Relaxed structures from a DFT study of these cases:
- tricarbonyl(trimethylenemethane)ruthenium adsorbed on a full inhibitor layer of butanethiol (bound by BuSH → C4H9S* + H*; 5.1 per nm²) on bare C54-TiSi2(001)
- the reaction Ru(tmm)(CO)3 → Ru(CO)3* + tmm* (Ru(tmm)(CO)3 = tricarbonyl(trimethylenemethane)ruthenium) at a full inhibitor layer of butanethiol (bound by BuSH → C4H9S* + H*; 5.1 per nm²) on bare C54-TiSi2(001)
- the reaction Ru(tmm)(CO)3 → Ru(tmm)(CO)2* + CO* (Ru(tmm)(CO)3 = tricarbonyl(trimethylenemethane)ruthenium) at a full inhibitor layer of butanethiol (bound by BuSH → C4H9S* + H*; 5.1 per nm²) on bare C54-TiSi2(001)
- the reaction [C4H9S]* + Ru(tmm)(CO)3 → [C4H9S]Ru(tmm)(CO)2* + CO (Ru(tmm)(CO)3 = tricarbonyl(trimethylenemethane)ruthenium) at a full inhibitor layer of butanethiol (bound by BuSH → C4H9S* + H*; 5.1 per nm²) on bare C54-TiSi2(001)
- tricarbonyl(trimethylenemethane)ruthenium adsorbed on a full inhibitor layer of butanethiol (bound by BuSH → C4H9S* + H*; 5.1 per nm²), less one molecule per cell, on bare C54-TiSi2(001)
- the reaction Ru(tmm)(CO)3 → Ru(tmm)(CO)2* + CO* (Ru(tmm)(CO)3 = tricarbonyl(trimethylenemethane)ruthenium) at a full inhibitor layer of butanethiol (bound by BuSH → C4H9S* + H*; 5.1 per nm²), less one molecule per cell, on bare C54-TiSi2(001)
- the reaction [C4H9S]* + Ru(tmm)(CO)3 → [C4H9S]Ru(tmm)(CO)2* + CO (Ru(tmm)(CO)3 = tricarbonyl(trimethylenemethane)ruthenium) at a full inhibitor layer of butanethiol (bound by BuSH → C4H9S* + H*; 5.1 per nm²), less one molecule per cell, on bare C54-TiSi2(001)
- the reaction Ru(tmm)(CO)3 → Ru(CO)3* + tmm* (Ru(tmm)(CO)3 = tricarbonyl(trimethylenemethane)ruthenium) at a full inhibitor layer of butanethiol (bound by BuSH → C4H9S* + H*; 5.1 per nm²), less one molecule per cell, on bare C54-TiSi2(001)

They can include metastable forms and reference structures, such as a clean host or a free molecule. Learned potentials proposed many of the starting structures, and made any amorphous part.

A slab (C35H76O3RuS7Si64Ti32), relaxed in r2SCAN+rVV10 with the first 48 atoms held:
218
Lattice="12.5473 0 0 -1.763 12.492 0 0 0 30" pbc="T T F"
Si 4.962 0.254 6
Ti 2.242 0.781 6
Si 12.07 1.307 6
Si 9.447 1.816 6
Ti 6.727 2.342 6
Si 4.008 2.869 6
Si 1.384 3.377 6
Ti 11.212 3.904 6
Si 8.493 4.43 6
Si 5.869 4.939 6
Ti 3.15 5.465 6
Si 0.43 5.992 6
Si 10.354 6.5 6
Ti 7.634 7.027 6
Si 4.915 7.553 6
Si 2.292 8.062 6
Ti -0.428 8.588 6
Si 9.4 9.115 6
Si 6.776 9.623 6
Ti 4.057 10.15 6
Si 1.338 10.676 6
Si -1.286 11.184 6
Ti 8.542 11.711 6
Si 5.822 12.238 6
Ti 0 0 8.127
Si 9.828 0.527 8.127
Si 7.204 1.035 8.127
Ti 4.485 1.562 8.127
Si 1.765 2.088 8.127
Si 11.689 2.596 8.127
Ti 8.97 3.123 8.127
Si 6.25 3.65 8.127
Si 3.627 4.158 8.127
Ti 0.907 4.684 8.127
Si 10.735 5.211 8.127
Si 8.112 5.719 8.127
Ti 5.392 6.246 8.127
Si 2.673 6.773 8.127
Si 0.049 7.281 8.127
Ti 9.877 7.808 8.127
Si 7.158 8.334 8.127
Si 4.534 8.842 8.127
Ti 1.815 9.369 8.127
Si -0.905 9.896 8.127
Si 9.019 10.404 8.127
Ti 6.299 10.931 8.127
Si 3.58 11.457 8.127
Si 0.956 11.965 8.127
Si 3.572 0.49 10.234
Si 0.005 3.631 10.244
Si 9.881 4.179 10.238
Si 6.326 7.26 10.247
Ti 3.599 7.784 10.219
Si 0.872 8.306 10.232
Ti 8.075 9.376 10.249
Ti 6.259 0.013 10.339
Si 0.934 1.021 10.268
Ti 10.793 1.544 10.288
Si 8.081 2.07 10.312
Si 5.456 2.562 10.265
Ti 2.697 3.145 10.294
Ti 7.194 4.712 10.29
Si 4.496 5.195 10.311
Si 1.828 5.724 10.262
Ti -0.881 6.244 10.315
Si 8.897 6.814 10.28
Si 10.744 8.866 10.265
Si 5.351 9.929 10.322
Si 2.796 10.406 10.29
Ti 0.004 10.924 10.345
Si 9.828 11.449 10.292
Si 7.199 12.011 10.402
Si 3.11 1.655 12.227
Si 2.744 8.978 12.233
Si 10.357 3.005 12.287
Si 7.71 3.368 12.305
Si -0.362 4.771 12.323
Si 3.832 6.484 12.343
Si 0.292 9.366 12.329
Si 7.244 10.565 12.34
Si 11.398 0.211 12.407
Ti 4.944 3.751 12.418
Ti 1.203 6.949 12.448
Si 10.956 7.569 12.406
Si 8.405 8.125 12.382
Ti 5.746 8.456 12.404
Ti 2.31 11.683 12.431
Ti 0.482 2.31 12.461
Si 2.25 4.517 12.493
Ti 9.446 5.474 12.465
Ti 10.211 10.103 12.464
Si -0.386 12.324 12.52
Si 6.77 5.997 12.551
Ti 8.689 1.017 12.723
Si 5.873 1.106 12.677
H 5.657 5.141 13.397
H 4.684 7.198 13.502
H 5.545 2.358 13.586
H 10.533 6.551 13.616
H 7.212 8.71 13.571
H 4.987 0.203 13.681
H 7.103 0.815 13.687
S 4.09 9.927 13.721
C 9.242 2.297 14.216
Si 8.241 11.682 14.164
S 3.276 3.635 14.335
S 0.773 11.476 14.378
S 8.037 5.446 14.463
S 0.047 1.846 14.727
S 0.594 6.495 14.674
H 2.811 8.203 14.85
S 9.701 10.191 14.937
H 8.812 7.684 14.98
O 9.583 2.958 15.12
H 4.08 5.745 15.234
C 3.383 9.065 15.201
H 4.121 12.295 15.3
H 3.73 0.827 15.399
H 6.906 2.125 15.478
H 0.528 4.108 15.451
C 8.362 6.882 15.562
H 2.683 9.784 15.628
C 2.907 0.189 15.725
C 3.659 4.836 15.671
H -0.964 8.033 15.666
H 0.666 8.717 15.655
H 2.015 0.805 15.826
C 0.093 7.806 15.845
H 5.023 7.817 15.834
C 0.137 3.218 15.94
H 7.402 7.233 15.948
H 5.583 3.998 16.139
H 2.709 5.087 16.15
H 10.824 12.03 16.052
H 11.655 3.427 16.239
C 4.443 8.669 16.207
H -0.863 10.488 16.158
C 4.629 12.07 16.227
Ru 6.849 12.371 16.237
H 10.142 5.904 16.256
H 5.152 9.482 16.318
C 10.714 10.967 16.281
C 7.338 1.803 16.416
C 4.618 4.15 16.634
C 9.278 6.426 16.687
C 7.211 10.594 16.687
H 4.326 11.163 16.73
H 2.031 2.739 16.834
H 2.32 11.269 16.839
C 10.121 0.759 16.941
H 4.234 3.15 16.867
H 7.848 2.558 16.999
C 1.474 11.937 17.007
C 6.849 0.644 17.06
C 0.984 2.826 17.142
H 7.989 4.781 17.137
O 7.352 9.539 17.134
C 0.327 7.261 17.246
H 9.668 7.318 17.195
H 1.352 6.88 17.293
H 0.634 11.303 17.289
H -0.322 6.394 17.404
H 0.679 1.835 17.492
H 3.357 7.35 17.519
O 10.855 1.341 17.612
C 3.818 8.34 17.565
C 8.566 5.529 17.691
H 5.353 5.849 17.722
C 10.147 10.724 17.671
H 3.001 9.044 17.765
H 10.012 9.651 17.839
H 9.157 11.16 17.752
H 4.369 1.062 17.858
C 4.818 4.919 17.934
H 1.25 4.791 17.977
H 10.168 4.14 18.096
C 7.616 0.202 18.184
C 3.579 0.37 18.168
H 7.837 6.129 18.249
H 0.71 9.168 18.155
C 0.873 3.815 18.296
H 3.841 5.209 18.341
H 2.709 0.982 18.418
C 0.131 8.263 18.371
H -0.917 8.568 18.416
H -0.183 3.962 18.544
H 5.696 7.793 18.525
H 6.548 3.788 18.594
C 9.519 4.828 18.645
H -1.358 12.385 18.558
C 4.811 8.401 18.719
H 5.583 11.768 18.677
H 8.119 0.937 18.801
H -0.585 10.838 18.847
C -1.556 11.333 18.787
H 5.16 9.424 18.878
C 5.577 4.107 18.975
H 5.023 3.204 19.245
H 10.158 5.546 19.167
H 3.147 11.468 19.159
H 2.691 3.217 19.322
H 8.984 4.249 19.401
C 2.272 12.081 19.393
C 1.629 3.358 19.537
H 4.356 8.052 19.648
H 1.617 7.418 19.703
C 0.558 7.692 19.717
H 1.486 11.411 19.751
H 1.236 2.406 19.905
H 5.746 4.684 19.888
H -0.01 6.789 19.955
C 10.285 11.224 20.131
H 9.329 11.753 20.111
H 4.306 0.254 20.216
H 1.548 4.087 20.346
H 10.08 10.179 20.381
H 0.407 8.408 20.527
H 10.888 11.649 20.936

A slab (C35H76O3RuS7Si64Ti32), relaxed in r2SCAN+rVV10 with the first 48 atoms held:
218
Lattice="12.5473 0 0 -1.763 12.492 0 0 0 30" pbc="T T F"
Si 4.962 0.254 6
Ti 2.242 0.781 6
Si 12.07 1.307 6
Si 9.447 1.816 6
Ti 6.727 2.342 6
Si 4.008 2.869 6
Si 1.384 3.377 6
Ti 11.212 3.904 6
Si 8.493 4.43 6
Si 5.869 4.939 6
Ti 3.15 5.465 6
Si 0.43 5.992 6
Si 10.354 6.5 6
Ti 7.634 7.027 6
Si 4.915 7.553 6
Si 2.292 8.062 6
Ti -0.428 8.588 6
Si 9.4 9.115 6
Si 6.776 9.623 6
Ti 4.057 10.15 6
Si 1.338 10.676 6
Si -1.286 11.184 6
Ti 8.542 11.711 6
Si 5.822 12.238 6
Ti 0 0 8.127
Si 9.828 0.527 8.127
Si 7.204 1.035 8.127
Ti 4.485 1.562 8.127
Si 1.765 2.088 8.127
Si 11.689 2.596 8.127
Ti 8.97 3.123 8.127
Si 6.25 3.65 8.127
Si 3.627 4.158 8.127
Ti 0.907 4.684 8.127
Si 10.735 5.211 8.127
Si 8.112 5.719 8.127
Ti 5.392 6.246 8.127
Si 2.673 6.773 8.127
Si 0.049 7.281 8.127
Ti 9.877 7.808 8.127
Si 7.158 8.334 8.127
Si 4.534 8.842 8.127
Ti 1.815 9.369 8.127
Si -0.905 9.896 8.127
Si 9.019 10.404 8.127
Ti 6.299 10.931 8.127
Si 3.58 11.457 8.127
Si 0.956 11.965 8.127
Si 3.566 0.499 10.243
Si 0.009 3.63 10.244
Si 9.885 4.176 10.238
Si 6.324 7.255 10.247
Ti 3.597 7.787 10.213
Si 0.871 8.305 10.232
Ti 8.073 9.376 10.246
Ti 6.257 0.014 10.34
Si 0.935 1.021 10.267
Ti 10.795 1.543 10.291
Si 8.083 2.072 10.31
Si 5.453 2.564 10.267
Ti 2.699 3.144 10.293
Ti 7.197 4.71 10.289
Si 4.5 5.189 10.309
Si 1.83 5.716 10.268
Ti -0.88 6.242 10.315
Si 8.9 6.814 10.278
Si 10.743 8.866 10.264
Si 5.35 9.931 10.318
Si 2.792 10.412 10.29
Ti 0.003 10.924 10.345
Si 9.828 11.448 10.293
Si 7.201 12.011 10.397
Si 3.114 1.669 12.245
Si 2.745 8.979 12.228
Si 10.358 3.005 12.29
Si 7.717 3.367 12.304
Si -0.359 4.77 12.323
Si 3.827 6.482 12.323
Si 0.293 9.366 12.331
Si 7.238 10.568 12.333
Si 11.403 0.208 12.411
Ti 4.948 3.751 12.426
Ti 1.205 6.949 12.447
Si 10.96 7.57 12.404
Si 8.404 8.129 12.38
Ti 5.747 8.461 12.392
Ti 2.304 11.681 12.433
Ti 0.482 2.313 12.459
Si 2.26 4.495 12.512
Ti 9.451 5.475 12.46
Si 6.788 6 12.547
Ti 10.211 10.101 12.466
Si -0.381 12.331 12.517
Ti 8.69 1.009 12.715
Si 5.879 1.095 12.678
H 5.668 5.159 13.383
H 4.708 7.206 13.461
H 5.55 2.345 13.581
H 10.531 6.558 13.611
H 7.206 8.728 13.56
H 4.982 0.205 13.681
H 7.107 0.807 13.687
S 4.086 9.922 13.722
C 9.24 2.286 14.215
Si 8.237 11.672 14.162
S 3.334 3.711 14.406
S 0.766 11.475 14.382
S 8.059 5.435 14.459
S 0.055 1.842 14.722
S 0.561 6.469 14.659
H 2.786 8.199 14.828
H 3.902 5.989 14.89
S 9.688 10.175 14.936
H 8.778 7.691 14.952
O 9.573 2.94 15.125
C 3.375 9.046 15.193
H 4.101 12.253 15.274
H 3.746 0.797 15.433
H 6.862 2.098 15.448
H 0.54 4.084 15.505
C 3.687 5.126 15.522
C 8.322 6.896 15.539
H 2.688 9.764 15.64
C 2.912 0.168 15.747
H 5.044 7.803 15.744
H -0.979 8.017 15.669
H 0.666 8.664 15.696
H 2.029 0.797 15.852
H 7.343 7.239 15.88
C 0.07 7.762 15.856
C 0.114 3.193 15.961
H 5.662 4.357 15.963
H 2.756 5.332 16.056
H 10.814 12.012 16.052
H 11.624 3.41 16.224
C 4.435 8.605 16.179
H -0.878 10.468 16.158
C 4.605 12.035 16.205
Ru 6.823 12.35 16.221
H 10.114 6.02 16.336
C 10.7 10.949 16.28
C 7.297 1.777 16.385
H 5.118 9.426 16.366
C 4.828 4.836 16.489
C 9.205 6.507 16.712
C 7.186 10.578 16.685
H 4.304 11.131 16.712
H 2.293 11.206 16.842
C 10.088 0.742 16.937
H 1.971 2.733 16.936
H 5.213 5.797 16.851
C 6.815 0.617 17.034
H 7.811 2.533 16.963
C 1.46 11.888 17.018
O 7.321 9.527 17.142
C 0.907 2.754 17.185
H 8.16 4.702 17.199
C 0.271 7.184 17.25
H 9.52 7.433 17.21
H 4.082 3.008 17.324
H 1.283 6.773 17.309
H 3.308 7.189 17.349
H 0.607 11.264 17.284
H 0.626 1.731 17.45
H -0.404 6.333 17.385
C 3.811 8.149 17.498
O 10.813 1.323 17.618
C 4.38 3.999 17.679
C 8.501 5.605 17.715
C 10.129 10.705 17.668
H 9.143 11.15 17.75
H 3.026 8.858 17.79
H 9.984 9.633 17.831
H 4.395 0.958 17.917
H 3.477 4.457 18.1
H 7.599 6.114 18.072
C 7.579 0.182 18.163
C 3.578 0.288 18.201
H 1.05 4.655 18.192
H 0.696 9.065 18.194
H 5.665 7.394 18.345
H 6.333 3.384 18.396
C 0.674 3.648 18.397
C 0.083 8.177 18.385
H -0.956 8.516 18.408
H 2.725 0.924 18.452
H -0.405 3.749 18.555
H 10.266 4.68 18.55
C 4.826 8.034 18.627
H -1.346 12.344 18.56
H 5.544 11.749 18.658
H 8.073 0.922 18.783
C 5.428 3.861 18.774
H -0.606 10.781 18.849
C -1.566 11.296 18.787
C 9.385 5.229 18.892
H 5.245 9.011 18.879
H 5.707 4.838 19.176
H 3.096 11.333 19.182
H 9.733 6.12 19.423
C 2.232 11.962 19.416
H 4.371 7.617 19.528
H 2.397 3 19.556
H 5.053 3.254 19.602
H 8.857 4.597 19.608
C 1.314 3.102 19.666
H 1.506 7.265 19.741
C 0.457 7.574 19.732
H 1.425 11.302 19.748
H 0.913 2.113 19.906
H -0.149 6.689 19.944
C 10.268 11.201 20.13
H 9.325 11.753 20.108
H 4.268 0.111 20.257
H 10.038 10.161 20.376
H 1.127 3.754 20.521
H 0.31 8.285 20.548
H 10.878 11.61 20.937

A slab (C35H76O3RuS7Si64Ti32), relaxed in r2SCAN+rVV10 with the first 48 atoms held:
218
Lattice="12.5473 0 0 -1.763 12.492 0 0 0 30" pbc="T T F"
Si 4.962 0.254 6
Ti 2.242 0.781 6
Si 12.07 1.307 6
Si 9.447 1.816 6
Ti 6.727 2.342 6
Si 4.008 2.869 6
Si 1.384 3.377 6
Ti 11.212 3.904 6
Si 8.493 4.43 6
Si 5.869 4.939 6
Ti 3.15 5.465 6
Si 0.43 5.992 6
Si 10.354 6.5 6
Ti 7.634 7.027 6
Si 4.915 7.553 6
Si 2.292 8.062 6
Ti -0.428 8.588 6
Si 9.4 9.115 6
Si 6.776 9.623 6
Ti 4.057 10.15 6
Si 1.338 10.676 6
Si -1.286 11.184 6
Ti 8.542 11.711 6
Si 5.822 12.238 6
Ti 0 0 8.127
Si 9.828 0.527 8.127
Si 7.204 1.035 8.127
Ti 4.485 1.562 8.127
Si 1.765 2.088 8.127
Si 11.689 2.596 8.127
Ti 8.97 3.123 8.127
Si 6.25 3.65 8.127
Si 3.627 4.158 8.127
Ti 0.907 4.684 8.127
Si 10.735 5.211 8.127
Si 8.112 5.719 8.127
Ti 5.392 6.246 8.127
Si 2.673 6.773 8.127
Si 0.049 7.281 8.127
Ti 9.877 7.808 8.127
Si 7.158 8.334 8.127
Si 4.534 8.842 8.127
Ti 1.815 9.369 8.127
Si -0.905 9.896 8.127
Si 9.019 10.404 8.127
Ti 6.299 10.931 8.127
Si 3.58 11.457 8.127
Si 0.956 11.965 8.127
Si 3.57 0.518 10.248
Si 8.059 2.085 10.248
Si -0.008 3.654 10.246
Ti 7.206 4.667 10.248
Si 6.298 7.269 10.24
Ti 3.584 7.805 10.224
Si 0.869 8.307 10.241
Si 0.936 1.036 10.253
Ti 10.776 1.563 10.294
Si 5.431 2.578 10.288
Ti 2.687 3.166 10.302
Si 9.906 4.174 10.29
Si 4.483 5.193 10.31
Si 1.825 5.737 10.274
Ti 11.659 6.25 10.331
Si 8.936 6.757 10.311
Si 10.753 8.863 10.277
Ti 8.094 9.34 10.255
Si 5.335 9.928 10.282
Si 2.772 10.415 10.313
Ti 0.004 10.937 10.345
Si 9.848 11.423 10.27
Si 7.213 11.987 10.289
Ti 6.277 0.012 10.365
Si 7.173 10.611 12.199
Si 11.493 0.226 12.315
Si 3.158 1.709 12.254
Si 7.662 3.281 12.316
Si -0.395 4.771 12.334
Si 6.752 5.971 12.303
Si 3.859 6.526 12.337
Si 2.743 8.991 12.296
Si 0.271 9.375 12.326
Ti 8.554 0.87 12.448
Ti 0.492 2.342 12.438
Si 10.224 2.964 12.362
Si 10.929 7.564 12.441
Ti 5.721 8.516 12.361
Ti 2.3 11.716 12.445
Ti 4.954 3.777 12.47
Si 2.231 4.536 12.514
Ti 1.207 6.975 12.481
Si 8.359 8.069 12.458
Ti 10.166 10.107 12.466
Si -0.322 12.388 12.506
Ti 9.398 5.448 12.583
Si 5.897 1.156 12.72
H 5.951 5.156 13.429
H 4.729 7.263 13.483
H 5.494 2.373 13.649
H 7.232 8.557 13.606
S 4.135 10.128 13.609
H 4.989 0.239 13.695
H 7.145 0.786 13.713
H 10.532 6.575 13.662
Si 8.265 11.791 13.879
S 3.333 3.891 14.421
S 0.718 11.441 14.395
S 0.323 1.895 14.714
S 0.581 6.581 14.715
H 6.864 6.456 14.778
S 8.481 4.668 14.898
S 9.361 10.222 14.9
H 3.241 6.23 14.958
H 4.823 5.512 15.347
C 3.756 9.62 15.34
C 3.744 5.379 15.422
H 8.789 7.709 15.417
H 4.03 8.566 15.424
H 0.155 8.88 15.386
H 0.926 4.08 15.545
H 2.677 9.716 15.486
H 4.188 0.066 15.62
H 2.702 1.024 15.608
H 10.289 1.525 15.58
C 7.48 6.037 15.579
H 7.827 1.1 15.737
H 11.329 7.8 15.686
C 3.11 0.023 15.762
C -0.129 7.897 15.771
C 0.387 3.232 15.957
H 5.62 10.44 16.035
H 10.447 12.105 15.98
C 5.568 3.053 16.06
H 11.906 3.555 16.133
C 8.26 7.172 16.209
H 4.264 11.538 16.184
H 6.802 5.575 16.298
H -1.353 10.542 16.346
C 4.557 10.489 16.3
C 10.245 11.073 16.276
C 10.275 1.746 16.64
O 5.047 2.204 16.6
H 6.298 7.999 16.55
C 7.895 1.357 16.789
H 7.585 9.146 16.788
H 2.218 5.217 16.914
C 3.309 5.256 16.871
H 9.022 6.788 16.89
C 7.307 8.106 16.968
H 11.233 1.82 17.13
H 2.135 2.718 17.084
H 1.211 10.851 17.112
C 1.003 11.929 17.12
C 1.05 2.702 17.226
Ru 8.837 3.394 17.176
H 3.409 7.36 17.233
C 0.308 7.694 17.215
H 3.688 4.334 17.319
H 1.367 7.959 17.316
H -0.066 12.037 17.311
H 7.019 1.174 17.393
C 9.16 1.358 17.428
H 0.789 1.646 17.367
H 8.433 11.388 17.379
H 0.227 6.632 17.464
H 4.899 6.506 17.593
C 9.427 10.96 17.551
C 3.808 6.445 17.679
C 4.372 10.043 17.748
C 9.996 4.716 17.822
H 4.675 8.997 17.835
H 9.279 9.902 17.79
H 4.621 0.006 18.042
H -0.419 9.563 18
H 3.307 10.073 18.008
C 7.343 4.082 18.066
H 10.97 8.244 18.076
C -0.519 8.495 18.213
C 3.552 0.077 18.261
H 3.326 1.145 18.308
H 0.797 4.541 18.337
O 10.673 5.501 18.333
H 11.968 0.217 18.546
C 0.679 3.464 18.493
C 7.289 7.823 18.465
H 6.235 10.877 18.473
H -0.385 3.315 18.701
H 6.997 6.793 18.676
C 5.175 10.877 18.737
H 4.844 11.917 18.75
C 9.162 1.926 18.75
O 6.452 4.352 18.753
C 10.065 11.643 18.756
H 8.286 7.969 18.893
H -1.487 11.225 18.929
H 6.6 8.48 19
C 3.418 6.372 19.147
H 10.109 2.04 19.265
H 2.334 6.295 19.262
H 8.302 1.761 19.39
H 2.571 3.199 19.521
H 3.87 5.5 19.624
H 1.718 10.848 19.586
C 1.492 11.918 19.604
C 1.506 3.022 19.692
H 3.751 7.259 19.692
C -0.11 8.224 19.653
H 0.945 8.461 19.813
H 5.08 10.484 19.751
H 1.377 1.952 19.883
H -0.257 7.171 19.904
H 8.22 11.896 19.866
H 0.437 12.024 19.871
C 9.215 11.467 20.008
H 9.09 10.407 20.245
H -0.696 8.822 20.355
H 2.081 12.371 20.403
H 1.221 3.56 20.598
H 9.67 11.954 20.872

A slab (C34H76O2RuS7Si64Ti32), relaxed in r2SCAN+rVV10 with the first 48 atoms held:
216
Lattice="12.5473 0 0 -1.763 12.492 0 0 0 30" pbc="T T F"
Si 4.962 0.254 6
Ti 2.242 0.781 6
Si 12.07 1.307 6
Si 9.447 1.816 6
Ti 6.727 2.342 6
Si 4.008 2.869 6
Si 1.384 3.377 6
Ti 11.212 3.904 6
Si 8.493 4.43 6
Si 5.869 4.939 6
Ti 3.15 5.465 6
Si 0.43 5.992 6
Si 10.354 6.5 6
Ti 7.634 7.027 6
Si 4.915 7.553 6
Si 2.292 8.062 6
Ti -0.428 8.588 6
Si 9.4 9.115 6
Si 6.776 9.623 6
Ti 4.057 10.15 6
Si 1.338 10.676 6
Si -1.286 11.184 6
Ti 8.542 11.711 6
Si 5.822 12.238 6
Ti 0 0 8.127
Si 9.828 0.527 8.127
Si 7.204 1.035 8.127
Ti 4.485 1.562 8.127
Si 1.765 2.088 8.127
Si 11.689 2.596 8.127
Ti 8.97 3.123 8.127
Si 6.25 3.65 8.127
Si 3.627 4.158 8.127
Ti 0.907 4.684 8.127
Si 10.735 5.211 8.127
Si 8.112 5.719 8.127
Ti 5.392 6.246 8.127
Si 2.673 6.773 8.127
Si 0.049 7.281 8.127
Ti 9.877 7.808 8.127
Si 7.158 8.334 8.127
Si 4.534 8.842 8.127
Ti 1.815 9.369 8.127
Si -0.905 9.896 8.127
Si 9.019 10.404 8.127
Ti 6.299 10.931 8.127
Si 3.58 11.457 8.127
Si 0.956 11.965 8.127
Si 3.57 0.515 10.249
Si 8.059 2.083 10.24
Si -0.009 3.656 10.245
Ti 7.205 4.672 10.246
Si 6.301 7.268 10.239
Ti 3.586 7.798 10.231
Si 0.867 8.306 10.249
Si 0.936 1.036 10.254
Ti 10.772 1.57 10.294
Si 5.428 2.58 10.29
Ti 2.688 3.166 10.302
Si 9.903 4.181 10.29
Si 4.487 5.188 10.312
Si 1.825 5.731 10.283
Ti 11.659 6.252 10.327
Si 8.935 6.759 10.311
Si 10.756 8.865 10.279
Ti 8.096 9.339 10.251
Si 5.335 9.927 10.284
Si 2.773 10.412 10.308
Ti 0.005 10.937 10.346
Si 9.849 11.425 10.268
Si 7.212 11.981 10.291
Ti 6.277 0.007 10.355
Si 7.196 10.597 12.204
Si 11.49 0.232 12.305
Si 3.156 1.708 12.254
Si 7.658 3.275 12.292
Si -0.395 4.773 12.329
Si 6.744 5.97 12.305
Si 3.87 6.513 12.347
Si 2.747 8.994 12.291
Si 0.283 9.384 12.335
Ti 8.558 0.87 12.435
Ti 0.488 2.343 12.433
Si 10.226 2.978 12.367
Si 10.941 7.568 12.439
Ti 5.723 8.512 12.364
Ti 2.302 11.707 12.443
Ti 4.958 3.762 12.484
Si 2.256 4.521 12.534
Ti 1.215 6.969 12.494
Si 8.372 8.08 12.455
Ti 10.174 10.121 12.468
Si -0.325 12.381 12.519
Ti 9.391 5.459 12.593
Si 5.88 1.159 12.704
H 5.951 5.148 13.438
H 4.718 7.265 13.498
H 7.241 8.583 13.594
S 4.138 10.126 13.605
H 5.005 0.218 13.681
H 7.139 0.743 13.658
H 5.516 2.364 13.677
H 10.553 6.586 13.663
Si 8.266 11.802 13.875
S 0.748 11.529 14.426
S 3.356 3.806 14.45
S 0.108 1.906 14.688
H 6.854 6.688 14.728
S 0.669 6.632 14.753
S 8.408 4.837 14.897
S 9.408 10.286 14.92
H 3.381 6.148 14.984
C 3.734 9.621 15.331
H 7.417 1.506 15.413
H 4.889 5.329 15.445
H 4.05 8.581 15.436
H 0.262 8.931 15.429
H 2.648 9.674 15.449
H 4.118 0.467 15.489
H 2.508 1.199 15.491
H 9.917 1.663 15.461
H 0.632 4.124 15.503
C 3.801 5.264 15.472
C 7.431 6.242 15.543
H 8.776 7.888 15.458
H 11.378 7.902 15.588
C 3.061 0.278 15.68
C -0.088 7.953 15.768
C 0.107 3.262 15.911
H 5.542 10.534 16.047
H 10.461 12.203 15.969
H 11.612 3.554 16.072
H 4.136 11.572 16.146
H 6.721 5.802 16.241
C 8.227 7.334 16.221
C 4.473 10.539 16.29
C 10.266 11.177 16.29
H -1.327 10.659 16.388
C 7.421 1.655 16.485
C 9.84 1.8 16.533
H 6.268 8.163 16.573
H 2.205 5.099 16.891
C 3.296 5.171 16.898
H 8.97 6.909 16.897
H 7.559 9.295 16.86
H 6.473 1.526 16.995
C 7.275 8.251 17.001
H 10.768 1.741 17.088
H 1.846 2.767 17.056
Ru 8.511 3.523 17.105
H 1.371 11.179 17.131
C 1.085 12.238 17.088
C 8.632 1.459 17.207
C 0.76 2.759 17.194
H 3.289 7.287 17.188
C 0.221 7.709 17.237
H 0.024 12.284 17.346
H 0.49 1.71 17.356
H 3.69 4.272 17.384
H 1.294 7.85 17.41
H 8.441 11.525 17.362
H -0.001 6.664 17.479
H 4.803 6.521 17.633
C 9.43 11.092 17.554
C 3.715 6.408 17.683
C 4.282 10.12 17.745
H 9.27 10.041 17.811
H 4.724 0.443 17.857
C 6.973 4.189 17.925
C 9.676 4.757 17.917
H 4.574 9.072 17.857
H -0.35 9.659 17.946
H 10.91 8.462 17.999
H 3.217 10.167 18.004
C 3.664 0.516 18.121
H 3.411 1.58 18.074
C -0.566 8.611 18.178
H 0.513 4.626 18.25
C 0.386 3.555 18.437
H 11.927 0.37 18.546
O 10.332 5.509 18.499
C 7.24 7.912 18.487
H 6.16 10.922 18.465
C 8.6 1.912 18.573
H 11.868 3.415 18.64
O 6.031 4.391 18.567
H 4.807 12.029 18.64
H 6.965 6.868 18.651
C 5.095 10.979 18.704
C 10.055 11.793 18.756
H 8.227 8.058 18.935
H -1.482 11.406 18.926
H 6.529 8.534 19.035
H 9.522 1.895 19.144
C 3.274 6.367 19.138
H 7.692 1.782 19.151
H 2.191 6.246 19.217
H 2.27 3.303 19.485
C 1.685 12.482 19.533
C -0.245 8.342 19.642
H 1.962 11.427 19.606
C 1.202 3.139 19.652
H 3.746 5.532 19.659
H 3.547 7.286 19.663
H 4.964 10.656 19.738
H 2.399 0.075 19.826
H 0.815 8.516 19.846
H 1.062 2.077 19.87
H -0.471 7.305 19.902
H 8.201 11.983 19.863
C 9.213 11.597 20.01
H 4.042 0.544 20.262
H -0.824 8.989 20.304
H 9.129 10.536 20.259
H 0.914 3.703 20.542
H 9.647 12.111 20.87
